La2BiSn3O6Br3 (Cm)

La2BiSn3O6Br3 was derived from LaPbO2Br (I4mm; itself a constructed crystal) by replacing Pb by Sn, then rearranging the La and Sn atoms into a pattern of space group Fmm2, then replacing 33.3% of the La by Bi in an ordered pattern.

We optimised the atoms and lattice with plane-wave HSE06 in VASP, keeping the symmetry. For comparison we relaxed it with r2SCAN (VASP) and the machine-learned potential MACE-MPA-0.

Computing times, on virtual CPUs of a shared AMD EPYC server
Method | k-points | One run
HSE06 (VASP) | 2×2×2 | 7.6 min on 16 CPUs
r2SCAN (VASP) | 5×5×5 | 5 min on 16 CPUs
rSCAN (VASP) | 5×5×5 | 12 min on 4 CPUs
MVS (VASP) | 5×5×5 | 8.2 min on 6 CPUs
MACE-MPA-0 | n/a | under 1 s on 1 CPU
One run is the wall time to compute the 15-atom cell from scratch, at fixed geometry with those k-points, plus any analysis of its bands, orbitals and charges, which differs between methods. Semilocal runs correct the energies, forces and stresses of HSE06 (VASP) for a coarse k-mesh, and a single run's time leaves them out.

Spin-orbit coupling is left out of the properties listed below, though the crystal holds Bi. The formation energy's elemental references include the Br2 molecule. The HSE06 k-mesh is coarse, which can put its gap about 0.1 eV off.

The crystal is monoclinic (Cm). Its primitive cell in extended XYZ format, in Å:
15
Lattice="-3.9765 -3.9765 0 -1.9937 -1.9828 6.2877 -3.9962 7.9728 0.0111" pbc="T T T"
O -7.965 2.054 5.052
O -4.003 1.991 5.241
O -3.962 -2.005 5.316
O -6.031 3.989 5.052
O -5.968 0.026 5.241
O -5.948 -3.991 5.316
Br -5.924 1.948 2.189
Br -2.032 2.032 2.023
Br -1.993 -1.983 2.182
Bi -4.05 -3.903 4.088
La -3.961 3.961 3.858
La -4.011 0.035 0.287
Sn -3.976 -0.001 4.206
Sn -7.909 3.932 0.029
Sn -6.021 2.044 6.227

Method | Band gap (eV) | Formation energy (eV/atom) | Volume per atom (Å³) | Bulk modulus (GPa)
HSE06 | 2.89 | −1.996 | 19.95 | n/a
r2SCAN | 2.36 | −2.148 | 19.92 | n/a
MACE-MPA-0 | n/a | −2.083 | 20.66 | 47

In HSE06 the gap is indirect.

At 0 K, MACE-MPA-0 finds no imaginary vibration in a supercell of 30 atoms. Its HSE06 energy of mixing from LaSnO2Br and BiSnO2Br in the Fmm2 structure is −6 meV/atom.